Relaxed structures from a DFT study of an adlayer of iPr-dad on Al/Ni-terminated NiAl(110)

They can include metastable forms and reference structures, such as a clean host or a free molecule. Learned potentials proposed many of the starting structures, and made any amorphous part.

A slab (Al56C16H32N4Ni56), relaxed in rev-vdW-DF2 with the first 56 atoms held:
164
Lattice="14.112 0 0 -4.704 11.6418 0 0 0 27.5" pbc="T T F"
Ni 0 0 6
Ni 7.056 0 6
Al 4.704 0.832 6
Al 11.76 0.832 6
Ni 2.352 1.663 6
Ni 9.408 1.663 6
Al 0 2.495 6
Al 7.056 2.495 6
Ni 4.704 3.326 6
Ni 11.76 3.326 6
Al 2.352 4.158 6
Al 9.408 4.158 6
Ni 0 4.989 6
Ni 7.056 4.989 6
Al -2.352 5.821 6
Al 4.704 5.821 6
Ni 2.352 6.652 6
Ni 9.408 6.652 6
Al 0 7.484 6
Al 7.056 7.484 6
Ni -2.352 8.316 6
Ni 4.704 8.316 6
Al 2.352 9.147 6
Al 9.408 9.147 6
Ni 0 9.979 6
Ni 7.056 9.979 6
Al -2.352 10.81 6
Al 4.704 10.81 6
Ni 3.528 0 8.037
Ni 10.584 0 8.037
Al 1.176 0.832 8.037
Al 8.232 0.832 8.037
Ni 5.88 1.663 8.037
Ni 12.936 1.663 8.037
Al 3.528 2.495 8.037
Al 10.584 2.495 8.037
Ni 1.176 3.326 8.037
Ni 8.232 3.326 8.037
Al -1.176 4.158 8.037
Al 5.88 4.158 8.037
Ni 3.528 4.989 8.037
Ni 10.584 4.989 8.037
Al 1.176 5.821 8.037
Al 8.232 5.821 8.037
Ni -1.176 6.652 8.037
Ni 5.88 6.652 8.037
Al 3.528 7.484 8.037
Al 10.584 7.484 8.037
Ni 1.176 8.316 8.037
Ni 8.232 8.316 8.037
Al -1.176 9.147 8.037
Al 5.88 9.147 8.037
Ni -3.528 9.979 8.037
Ni 3.528 9.979 8.037
Al 1.176 10.81 8.037
Al 8.232 10.81 8.037
Ni 0.021 4.981 10.02
Ni 7.077 4.981 10.02
Al -2.335 5.832 10.041
Al 4.721 5.832 10.041
Ni 2.359 6.647 10.024
Ni 9.415 6.647 10.024
Al -0.001 7.478 10.039
Al 7.055 7.478 10.039
Ni -2.355 8.315 10.007
Ni 4.701 8.315 10.007
Al -2.363 10.816 10.031
Al 4.693 10.816 10.031
Ni 7.011 -0.001 10.104
Ni 14.067 -0.001 10.103
Al 4.688 0.832 10.124
Al 11.744 0.832 10.124
Ni 2.376 1.672 10.092
Ni 9.432 1.673 10.092
Al -0.015 2.479 10.08
Al 7.041 2.479 10.08
Ni 4.695 3.317 10.081
Ni 11.751 3.317 10.081
Al 2.356 4.172 10.054
Al 9.412 4.172 10.054
Al 2.342 9.139 10.051
Al 9.398 9.139 10.051
Ni 0.01 10.014 10.15
Ni 7.066 10.014 10.15
Ni -3.519 9.94 11.935
Ni 3.537 9.94 11.935
Ni 1.185 3.348 11.974
Ni 8.241 3.347 11.974
Ni 3.569 5.04 11.955
Ni 10.625 5.04 11.955
Ni -1.151 6.652 11.987
Ni 5.905 6.652 11.987
Ni 1.168 8.261 11.953
Ni 8.224 8.261 11.953
Al 1.161 0.846 12.125
Al 8.217 0.846 12.126
Ni 5.878 1.627 12.097
Ni 12.934 1.627 12.097
Al -1.125 4.211 12.093
Al 5.931 4.21 12.093
Al -1.198 9.071 12.129
Al 5.857 9.071 12.13
Ni -1.257 11.528 12.055
Ni 5.798 11.528 12.056
Al 3.494 2.606 12.199
Al 10.55 2.607 12.199
Al 1.206 5.81 12.198
Al 8.262 5.81 12.198
Al 3.536 7.484 12.175
Al 10.592 7.484 12.175
Al 1.272 10.753 12.368
Al 8.328 10.753 12.368
N 4.529 1.85 13.645
N 11.585 1.85 13.645
C 3.766 0.646 13.966
C 10.821 0.647 13.966
N 0.845 10.622 14.283
N 7.901 10.622 14.283
H 5.301 3.623 14.39
H 12.356 3.624 14.391
H 8.78 8.748 14.417
H 1.739 8.755 14.415
H 2.816 0.876 14.476
H 9.872 0.877 14.476
C -0.347 11.12 14.557
C 6.708 11.119 14.556
C 4.914 2.68 14.832
C 11.971 2.679 14.832
H -3.654 10.48 14.924
H 3.398 10.499 14.945
H -0.166 1.796 15.002
H 6.887 1.792 15.007
H 2.901 3.485 15.092
H 9.957 3.48 15.096
C 1.45 9.561 15.12
C 8.503 9.561 15.12
H -0.985 10.601 15.29
H 6.068 10.599 15.286
C 6.038 2.062 15.654
C 13.098 2.063 15.651
C 3.714 3.059 15.702
C 10.772 3.055 15.705
H -0.372 8.502 15.693
H 6.68 8.516 15.714
C 2.741 10.105 15.737
C 9.804 10.097 15.723
H 5.695 1.158 16.18
H 12.758 1.157 16.175
C 0.522 8.946 16.158
C 7.58 8.959 16.169
H 10.338 9.289 16.248
H 3.322 2.193 16.258
H 10.383 2.188 16.261
H 3.278 9.298 16.259
H -0.665 2.782 16.409
H 6.387 2.782 16.411
H 4.021 3.815 16.44
H 11.079 3.812 16.442
H 9.604 10.912 16.436
H 2.529 10.913 16.454
H 1.062 8.138 16.673
H 8.119 8.153 16.687
H 0.204 9.674 16.923
H 7.27 9.695 16.929

A slab (Al56C16H32N4Ni56), relaxed in rev-vdW-DF2 with the first 56 atoms held:
164
Lattice="14.112 0 0 -4.704 11.6418 0 0 0 27.5" pbc="T T F"
Ni 0 0 6
Ni 7.056 0 6
Al 4.704 0.832 6
Al 11.76 0.832 6
Ni 2.352 1.663 6
Ni 9.408 1.663 6
Al 0 2.495 6
Al 7.056 2.495 6
Ni 4.704 3.326 6
Ni 11.76 3.326 6
Al 2.352 4.158 6
Al 9.408 4.158 6
Ni 0 4.989 6
Ni 7.056 4.989 6
Al -2.352 5.821 6
Al 4.704 5.821 6
Ni 2.352 6.652 6
Ni 9.408 6.652 6
Al 0 7.484 6
Al 7.056 7.484 6
Ni -2.352 8.316 6
Ni 4.704 8.316 6
Al 2.352 9.147 6
Al 9.408 9.147 6
Ni 0 9.979 6
Ni 7.056 9.979 6
Al -2.352 10.81 6
Al 4.704 10.81 6
Ni 3.528 0 8.037
Ni 10.584 0 8.037
Al 1.176 0.832 8.037
Al 8.232 0.832 8.037
Ni 5.88 1.663 8.037
Ni 12.936 1.663 8.037
Al 3.528 2.495 8.037
Al 10.584 2.495 8.037
Ni 1.176 3.326 8.037
Ni 8.232 3.326 8.037
Al -1.176 4.158 8.037
Al 5.88 4.158 8.037
Ni 3.528 4.989 8.037
Ni 10.584 4.989 8.037
Al 1.176 5.821 8.037
Al 8.232 5.821 8.037
Ni -1.176 6.652 8.037
Ni 5.88 6.652 8.037
Al 3.528 7.484 8.037
Al 10.584 7.484 8.037
Ni 1.176 8.316 8.037
Ni 8.232 8.316 8.037
Al -1.176 9.147 8.037
Al 5.88 9.147 8.037
Ni -3.528 9.979 8.037
Ni 3.528 9.979 8.037
Al 1.176 10.81 8.037
Al 8.232 10.81 8.037
Al 11.741 0.863 10.028
Al -0.016 2.518 10.047
Ni 11.746 3.331 10.038
Al 2.361 4.161 10.028
Ni 0.013 4.996 10.049
Al -2.342 5.798 10.049
Ni 2.361 6.649 10.044
Ni 9.416 6.671 10.02
Al 0.023 7.476 10.049
Ni 4.699 8.314 10.003
Al 2.338 9.151 10.03
Ni -0.023 9.996 10.036
Al 4.683 10.811 10.04
Ni 7.035 0.037 10.135
Al 4.664 0.823 10.083
Ni 2.303 1.639 10.081
Ni 9.353 1.668 10.115
Al 7.043 2.502 10.132
Ni 4.745 3.329 10.076
Al 9.387 4.151 10.082
Ni 7.046 5.004 10.077
Al 4.703 5.838 10.051
Al 7.082 7.526 10.068
Ni -2.343 8.302 10.051
Al 9.419 9.16 10.086
Ni 7.089 10.021 10.072
Al -2.375 10.801 10.071
Ni -4.7 11.638 10.167
Ni 10.564 0.005 11.92
Ni 5.894 6.705 11.948
Ni 3.482 9.952 11.944
Ni 12.894 1.714 11.96
Ni 1.187 3.389 11.959
Ni 10.6 4.945 11.989
Ni 3.506 5.006 11.971
Ni -1.124 6.589 11.976
Ni 1.259 8.286 11.987
Ni 5.814 1.571 12.077
Al 3.515 2.542 12.063
Ni 8.242 3.337 12.102
Al 8.275 5.896 12.08
Al 10.654 7.31 12.131
Ni 8.257 8.383 12.079
Al -1.014 9.015 12.128
Al 5.817 9.166 12.089
Ni -3.284 9.651 12.076
Al 1.133 10.757 12.149
Ni -1.264 11.579 12.063
Al 1.08 0.976 12.219
Al 10.584 2.487 12.194
Al -1.17 4.148 12.208
Al 5.832 4.272 12.184
Al 1.199 5.83 12.211
Al 3.569 7.476 12.199
Al 8.137 10.943 12.225
Al 8.283 0.791 12.352
N 6.865 3.557 13.64
N 1.983 0.144 13.695
N 8.621 9.818 13.696
C 10.001 9.571 13.944
C 6.177 2.298 13.991
C -2.951 10.408 13.958
N 8.043 0.753 14.304
H 7.459 5.412 14.322
H 2.936 1.852 14.384
H 5.235 2.503 14.524
H 10.191 8.638 14.498
H -2.129 9.921 14.504
H 6.726 9.885 14.518
H 4.917 11.107 14.561
C 6.909 1.269 14.703
H 7.457 7.531 14.7
C 7.178 4.449 14.802
H 2.824 9.769 14.833
C 2.49 0.952 14.854
C 7.743 9.669 14.9
H 9.229 3.76 14.979
H -0.342 11.491 14.978
H 5.098 5.062 15.071
H 0.571 1.931 15.166
C 4.103 11.493 15.2
H 12.745 0.084 15.547
C 7.728 8.258 15.48
C 3.587 0.252 15.649
H 6.449 0.874 15.624
C 8.369 3.987 15.628
C 5.958 4.737 15.678
C 3.276 10.301 15.684
C 1.361 1.442 15.757
H 8.701 7.972 15.912
H 10.068 1.443 15.998
C 8.091 10.708 15.96
H 8.121 3.092 16.215
H 3.93 9.596 16.22
H 0.918 0.613 16.325
H 4.054 0.976 16.334
H 5.662 3.855 16.268
H 8.663 4.779 16.335
H 6.979 8.2 16.285
H 9.107 10.532 16.346
H -1.515 11.072 16.265
C 9.43 0.624 16.361
H 6.199 5.542 16.389
H 2.477 10.605 16.379
H 1.756 2.175 16.477
H 7.397 10.636 16.81
H 8.654 1.049 17.017
H 5.343 11.589 16.969

A slab (Al56C16H32N4Ni56), relaxed in rev-vdW-DF2 with the first 56 atoms held:
164
Lattice="14.112 0 0 -4.704 11.6418 0 0 0 27.5" pbc="T T F"
Ni 0 0 6
Ni 7.056 0 6
Al 4.704 0.832 6
Al 11.76 0.832 6
Ni 2.352 1.663 6
Ni 9.408 1.663 6
Al 0 2.495 6
Al 7.056 2.495 6
Ni 4.704 3.326 6
Ni 11.76 3.326 6
Al 2.352 4.158 6
Al 9.408 4.158 6
Ni 0 4.989 6
Ni 7.056 4.989 6
Al -2.352 5.821 6
Al 4.704 5.821 6
Ni 2.352 6.652 6
Ni 9.408 6.652 6
Al 0 7.484 6
Al 7.056 7.484 6
Ni -2.352 8.316 6
Ni 4.704 8.316 6
Al 2.352 9.147 6
Al 9.408 9.147 6
Ni 0 9.979 6
Ni 7.056 9.979 6
Al -2.352 10.81 6
Al 4.704 10.81 6
Ni 3.528 0 8.037
Ni 10.584 0 8.037
Al 1.176 0.832 8.037
Al 8.232 0.832 8.037
Ni 5.88 1.663 8.037
Ni 12.936 1.663 8.037
Al 3.528 2.495 8.037
Al 10.584 2.495 8.037
Ni 1.176 3.326 8.037
Ni 8.232 3.326 8.037
Al -1.176 4.158 8.037
Al 5.88 4.158 8.037
Ni 3.528 4.989 8.037
Ni 10.584 4.989 8.037
Al 1.176 5.821 8.037
Al 8.232 5.821 8.037
Ni -1.176 6.652 8.037
Ni 5.88 6.652 8.037
Al 3.528 7.484 8.037
Al 10.584 7.484 8.037
Ni 1.176 8.316 8.037
Ni 8.232 8.316 8.037
Al -1.176 9.147 8.037
Al 5.88 9.147 8.037
Ni -3.528 9.979 8.037
Ni 3.528 9.979 8.037
Al 1.176 10.81 8.037
Al 8.232 10.81 8.037
Ni 14.102 0.011 10.003
Al 4.694 0.807 10.044
Al 7.047 2.486 10.034
Al 4.714 5.829 10.034
Al 7.066 7.508 10.044
Ni -2.341 8.304 10.004
Ni 4.725 8.323 10.016
Al 2.363 9.146 10.039
Al 9.417 9.161 10.038
Ni -0.003 9.972 10.023
Ni 7.059 9.985 10.023
Al -2.361 10.796 10.038
Al 4.693 10.811 10.039
Ni 2.333 11.634 10.018
Al 11.753 0.835 10.063
Ni 2.36 1.675 10.079
Al 0.013 2.522 10.078
Ni 4.669 3.313 10.086
Ni 11.731 3.329 10.109
Al 2.363 4.162 10.129
Al 9.398 4.154 10.128
Ni 0.031 4.987 10.108
Ni 7.093 5.002 10.087
Al 11.748 5.794 10.078
Ni 9.401 6.64 10.079
Al 0.008 7.48 10.063
Ni 9.419 1.699 10.161
Ni 2.341 6.615 10.163
Ni 1.2 8.371 11.949
Ni 5.848 1.633 11.955
Ni 12.962 1.636 11.956
Ni -1.201 6.68 11.957
Ni 5.914 6.682 11.956
Ni 8.262 8.371 11.958
Ni -3.528 9.978 11.982
Ni 3.529 9.979 11.986
Ni -1.206 11.585 11.958
Ni 5.857 11.587 11.95
Al 1.138 0.772 12.091
Al 8.185 0.757 12.118
Ni 8.133 3.215 12.057
Ni 1.17 3.375 12.101
Al 5.882 4.156 12.083
Ni 10.591 4.943 12.101
Ni 3.634 5.099 12.059
Al 10.623 7.543 12.091
Al 3.578 7.56 12.114
Al 3.543 2.375 12.201
Al -1.175 4.158 12.179
Al 8.216 5.938 12.202
Al -1.171 9.136 12.178
Al 5.898 9.144 12.19
Al 1.159 10.814 12.189
Al 8.228 10.821 12.177
Al 10.688 2.438 12.37
Al 1.072 5.878 12.373
N 2.514 3.141 13.654
N 9.245 5.171 13.653
C 8.442 3.996 13.957
C 3.33 4.306 13.954
N 1.624 6.07 14.246
H 10.916 0.314 14.33
N 10.166 2.253 14.253
H 0.917 8.029 14.312
H 1.529 1.495 14.447
H 10.182 6.848 14.438
C 8.968 2.772 14.483
H 4.275 4.052 14.461
H 7.496 4.243 14.466
C 2.825 5.546 14.459
H 12.686 1.904 14.947
C 2.097 2.356 14.86
C 9.653 5.965 14.856
H -0.885 6.483 14.948
H 3.954 1.215 14.972
H 7.752 7.027 15.002
C 1.147 7.224 15.045
C 10.672 1.117 15.058
H 8.273 2.233 15.145
H 3.536 6.088 15.1
H 0.323 3.568 15.191
H 11.476 4.818 15.15
H 3.063 8.164 15.53
H 8.776 0.148 15.557
C 3.286 1.786 15.636
C 11.984 1.543 15.714
C 10.639 5.215 15.744
C 8.458 6.489 15.654
C -0.17 6.833 15.71
C 1.156 3.139 15.768
C 2.154 7.796 16.033
C 9.682 0.53 16.055
H 3.87 2.581 16.126
H 12.449 0.687 16.229
H 7.92 5.674 16.163
H -0.613 7.703 16.22
H 1.687 3.963 16.271
H 10.148 4.372 16.255
H 2.922 1.109 16.423
H 11.818 2.351 16.445
H -0.02 6.027 16.445
H 8.81 7.187 16.429
H 0.747 2.478 16.546
H 11.038 5.89 16.516
H 1.691 8.654 16.541
H 5.458 11.321 16.56
H 9.385 1.256 16.83
H 2.444 7.066 16.806

A slab (Al56C24H48N6Ni56), relaxed in rev-vdW-DF2 with the first 56 atoms held:
190
Lattice="14.112 0 0 -4.704 11.6418 0 0 0 27.5" pbc="T T F"
Ni 0 0 6
Ni 7.056 0 6
Al 4.704 0.832 6
Al 11.76 0.832 6
Ni 2.352 1.663 6
Ni 9.408 1.663 6
Al 0 2.495 6
Al 7.056 2.495 6
Ni 4.704 3.326 6
Ni 11.76 3.326 6
Al 2.352 4.158 6
Al 9.408 4.158 6
Ni 0 4.989 6
Ni 7.056 4.989 6
Al -2.352 5.821 6
Al 4.704 5.821 6
Ni 2.352 6.652 6
Ni 9.408 6.652 6
Al 0 7.484 6
Al 7.056 7.484 6
Ni -2.352 8.316 6
Ni 4.704 8.316 6
Al 2.352 9.147 6
Al 9.408 9.147 6
Ni 0 9.979 6
Ni 7.056 9.979 6
Al -2.352 10.81 6
Al 4.704 10.81 6
Ni 3.528 0 8.037
Ni 10.584 0 8.037
Al 1.176 0.832 8.037
Al 8.232 0.832 8.037
Ni 5.88 1.663 8.037
Ni 12.936 1.663 8.037
Al 3.528 2.495 8.037
Al 10.584 2.495 8.037
Ni 1.176 3.326 8.037
Ni 8.232 3.326 8.037
Al -1.176 4.158 8.037
Al 5.88 4.158 8.037
Ni 3.528 4.989 8.037
Ni 10.584 4.989 8.037
Al 1.176 5.821 8.037
Al 8.232 5.821 8.037
Ni -1.176 6.652 8.037
Ni 5.88 6.652 8.037
Al 3.528 7.484 8.037
Al 10.584 7.484 8.037
Ni 1.176 8.316 8.037
Ni 8.232 8.316 8.037
Al -1.176 9.147 8.037
Al 5.88 9.147 8.037
Ni -3.528 9.979 8.037
Ni 3.528 9.979 8.037
Al 1.176 10.81 8.037
Al 8.232 10.81 8.037
Ni 14.109 0.001 9.999
Al 11.766 0.852 10.002
Ni 9.413 1.7 10.006
Al -0.022 2.496 10.034
Al 2.329 4.173 10.015
Al 4.692 5.826 10.042
Al 7.057 7.486 10.019
Al 9.412 9.17 10.039
Ni -0.007 9.955 10.011
Al 4.732 10.813 10.044
Ni 2.371 11.633 10.037
Al 4.701 0.84 10.072
Ni 2.379 1.695 10.077
Al 7.042 2.496 10.056
Ni 11.738 3.377 10.141
Al 9.366 4.161 10.076
Ni -0.067 4.988 10.089
Ni 7.007 4.968 10.077
Al 11.748 5.839 10.133
Ni 2.357 6.662 10.086
Ni 9.446 6.662 10.071
Al -0.007 7.475 10.127
Ni -2.352 8.329 10.083
Al 2.358 9.118 10.066
Ni 7.047 9.967 10.076
Al -2.33 10.845 10.058
Ni 4.714 3.312 10.199
Ni 4.697 8.335 10.168
Ni 10.71 0.034 11.936
Ni 12.896 1.649 11.946
Ni 1.148 3.309 11.925
Ni 3.47 4.99 11.947
Ni 5.904 6.693 11.942
Ni 8.214 8.338 11.938
Ni -3.512 10.032 11.947
Ni 6.111 1.397 12.045
Ni 3.499 10.09 11.992
Al 1.153 10.726 12.013
Ni 3.501 0.059 12.073
Al 1.1 0.849 12.101
Al 8.407 0.796 12.067
Al 10.55 2.465 12.149
Ni 8.142 3.305 12.054
Ni 10.501 4.912 12.06
Al 1.14 5.772 12.116
Al 8.209 5.882 12.079
Ni -1.192 6.648 12.137
Ni 1.192 8.33 12.117
Al -1.148 9.212 12.106
Al 3.433 2.597 12.25
Al 10.534 7.602 12.176
Al 8.282 10.814 12.154
Al 5.79 4.3 12.286
Al 3.565 7.386 12.252
Al 5.885 9.159 12.317
Al -1.127 4.118 12.368
N 3.919 1.462 13.717
N -2.601 6.886 13.674
N 2.613 8.22 13.699
N 6.689 3.423 13.758
C 5.305 1.195 13.914
C 6.466 2.033 13.949
C 3.186 9.579 13.924
C 10.801 5.633 13.971
N -1.456 4.061 14.316
N 5.604 9.346 14.277
H 5.501 0.239 14.432
H 2.433 10.203 14.436
H 7.297 1.516 14.455
H 7.669 5.077 14.527
H 9.849 5.827 14.495
H -1.728 8.571 14.518
H 7.633 9.116 14.512
H 2.069 1.625 14.626
H -0.369 2.323 14.58
H 1.344 6.822 14.569
H -2.103 10.847 14.632
C 11.494 4.563 14.653
H 9.962 8.964 14.713
C 4.425 9.663 14.721
C 3.079 1.3 14.944
H 9.133 3.015 14.869
C 7.264 4.134 14.943
H 3.63 5.985 14.888
C 2.117 7.527 14.933
C -2.357 7.734 14.886
H 1.131 4.233 15.024
H 7.058 11.486 15.027
C -0.743 3.14 15.226
C 6.78 9.343 15.181
H 0.639 9.051 15.436
C -1.727 11.499 15.434
H 10.973 4.127 15.515
H 5.366 5.033 15.507
C 10.468 8.332 15.46
C 8.407 3.376 15.614
H -0.664 6.558 15.562
C 3.209 6.704 15.609
H 3.59 3.266 15.729
H 6.524 7.257 15.699
H 4.35 10.071 15.746
C 0.466 3.865 15.821
H 9.769 7.541 15.778
C 7.022 10.712 15.808
H -0.755 11.112 15.782
H 11.611 2.031 15.907
C 1.444 8.474 15.92
C 6.202 4.5 15.976
C -1.574 7.012 15.973
H 4.024 7.343 15.979
C 3.565 2.218 16.059
H 8.041 2.517 16.199
C 6.688 8.219 16.205
C 12.504 2.523 16.32
H 8.92 4.049 16.318
H -3.413 8.95 16.343
H 7.986 10.708 16.34
H -2.426 11.448 16.285
H 4.577 1.923 16.376
H 0.144 4.717 16.439
H -2.18 6.218 16.441
H 2.163 9.177 16.369
H 1.036 3.177 16.459
H 5.815 3.602 16.474
H 2.798 6.142 16.464
H 6.237 10.98 16.535
H 6.641 5.149 16.75
H 1.006 7.891 16.742
H 13.097 1.759 16.843
H -1.298 7.722 16.765
H 7.624 8.157 16.78
H 2.909 2.14 16.94
H 5.863 8.387 16.916
H 12.186 3.265 17.07

A slab (Al56C24H48N6Ni56), relaxed in rev-vdW-DF2 with the first 56 atoms held:
190
Lattice="14.112 0 0 -4.704 11.6418 0 0 0 27.5" pbc="T T F"
Ni 0 0 6
Ni 7.056 0 6
Al 4.704 0.832 6
Al 11.76 0.832 6
Ni 2.352 1.663 6
Ni 9.408 1.663 6
Al 0 2.495 6
Al 7.056 2.495 6
Ni 4.704 3.326 6
Ni 11.76 3.326 6
Al 2.352 4.158 6
Al 9.408 4.158 6
Ni 0 4.989 6
Ni 7.056 4.989 6
Al -2.352 5.821 6
Al 4.704 5.821 6
Ni 2.352 6.652 6
Ni 9.408 6.652 6
Al 0 7.484 6
Al 7.056 7.484 6
Ni -2.352 8.316 6
Ni 4.704 8.316 6
Al 2.352 9.147 6
Al 9.408 9.147 6
Ni 0 9.979 6
Ni 7.056 9.979 6
Al -2.352 10.81 6
Al 4.704 10.81 6
Ni 3.528 0 8.037
Ni 10.584 0 8.037
Al 1.176 0.832 8.037
Al 8.232 0.832 8.037
Ni 5.88 1.663 8.037
Ni 12.936 1.663 8.037
Al 3.528 2.495 8.037
Al 10.584 2.495 8.037
Ni 1.176 3.326 8.037
Ni 8.232 3.326 8.037
Al -1.176 4.158 8.037
Al 5.88 4.158 8.037
Ni 3.528 4.989 8.037
Ni 10.584 4.989 8.037
Al 1.176 5.821 8.037
Al 8.232 5.821 8.037
Ni -1.176 6.652 8.037
Ni 5.88 6.652 8.037
Al 3.528 7.484 8.037
Al 10.584 7.484 8.037
Ni 1.176 8.316 8.037
Ni 8.232 8.316 8.037
Al -1.176 9.147 8.037
Al 5.88 9.147 8.037
Ni -3.528 9.979 8.037
Ni 3.528 9.979 8.037
Al 1.176 10.81 8.037
Al 8.232 10.81 8.037
Ni 7.075 0.001 10.043
Al 11.767 0.837 10.003
Ni 9.429 1.667 9.975
Al -0.019 2.498 10.032
Al 2.335 4.172 10.012
Al 9.403 4.166 10.013
Al 4.696 5.81 10.048
Al 7.048 7.475 10.029
Al 9.402 9.161 10.034
Ni -0.001 9.986 10.047
Al -2.343 10.83 10.04
Ni 9.397 11.636 9.993
Al 4.705 0.857 10.103
Ni 2.372 1.687 10.069
Al 7.047 2.488 10.055
Ni 11.757 3.373 10.144
Ni -0.057 4.997 10.088
Ni 7.023 4.964 10.062
Al 11.75 5.838 10.125
Ni 2.354 6.675 10.077
Ni 9.432 6.659 10.076
Al -0.003 7.489 10.134
Ni -2.356 8.318 10.08
Al 2.357 9.138 10.074
Ni 7.039 9.953 10.08
Al 4.721 10.808 10.054
Ni 4.723 3.313 10.239
Ni 4.689 8.328 10.167
Ni 10.691 0.017 11.935
Ni 12.895 1.637 11.936
Ni 1.157 3.311 11.92
Ni 8.259 3.353 11.907
Ni 3.466 4.977 11.943
Ni 5.885 6.653 11.949
Ni 8.215 8.318 11.939
Ni -3.531 10.017 11.939
Ni 10.484 4.892 12.032
Ni 3.482 10.127 12.012
Al 1.151 10.84 12.035
Al 1.078 0.84 12.086
Al 8.386 0.856 12.106
Ni 6.126 1.577 12.118
Al 10.568 2.442 12.127
Al 1.144 5.785 12.112
Al 8.187 5.852 12.111
Ni -1.2 6.633 12.131
Ni 1.206 8.397 12.122
Al -1.149 9.199 12.106
Ni -1.27 11.64 12.054
Al 3.559 7.377 12.242
Al 10.531 7.595 12.174
Al 8.268 10.8 12.151
Al 3.422 2.556 12.254
Al 5.877 9.137 12.311
Al -1.109 4.115 12.369
Al 5.816 4.233 12.393
N 3.809 1.304 13.663
N -2.604 6.86 13.666
N 2.614 8.225 13.686
C 5.213 1.123 13.901
C 10.759 5.636 13.936
C 3.201 9.574 13.936
C 6.157 2.152 14.191
N 5.985 3.525 14.177
N -1.533 4.017 14.287
N 5.612 9.281 14.277
H 5.479 0.163 14.381
H 9.795 5.839 14.431
H -0.534 2.217 14.544
C 11.376 4.493 14.547
H 1.367 6.791 14.53
H 7.625 8.929 14.514
H 2.457 10.196 14.462
H 1.947 1.466 14.563
H 8.673 3.663 14.561
H -1.702 8.507 14.55
H -2.191 10.707 14.636
H 7.06 1.766 14.692
H 9.984 8.927 14.748
C 4.444 9.623 14.729
H 6.766 5.323 14.802
C 2.964 1.169 14.893
H 3.709 6.037 14.893
C 2.117 7.514 14.909
C -2.347 7.675 14.897
H 7.201 11.35 14.961
H 1.004 4.069 15.119
C -0.909 3.032 15.194
C 6.697 4.3 15.22
C 6.791 9.229 15.179
H 10.761 3.975 15.295
H 0.597 9.002 15.389
C -1.812 11.381 15.418
C 8.123 3.825 15.503
H -0.676 6.451 15.547
C 10.486 8.279 15.483
H 3.438 3.164 15.618
C 3.212 6.713 15.607
H 11.389 1.94 15.748
H 6.389 7.187 15.793
H 9.78 7.491 15.794
H 4.38 10.017 15.76
C 7.114 10.601 15.763
H -0.826 11.019 15.754
C 0.295 3.688 15.872
C 1.404 8.442 15.888
C 3.423 2.128 15.984
C -1.584 6.904 15.965
H 3.974 7.372 16.05
H 8.144 2.89 16.087
H 8.647 4.589 16.099
C 12.26 2.417 16.223
C 6.636 8.155 16.25
H 4.437 1.866 16.32
H 2.1 9.16 16.349
H 8.071 10.556 16.305
H -2.494 11.336 16.283
H 4.893 4.741 16.378
H -2.206 6.102 16.395
H 2.777 6.106 16.419
H -3.385 8.88 16.374
H 0.817 2.952 16.5
C 5.916 4.382 16.536
H -0.025 4.522 16.514
H 6.339 10.937 16.471
H 0.965 7.848 16.7
H 12.807 1.641 16.777
H -1.307 7.581 16.786
H 7.58 8.048 16.807
H 2.759 2.064 16.858
H 11.903 3.159 16.956
H 5.868 3.397 17.024
H 5.845 8.414 16.972
H 6.425 5.074 17.227
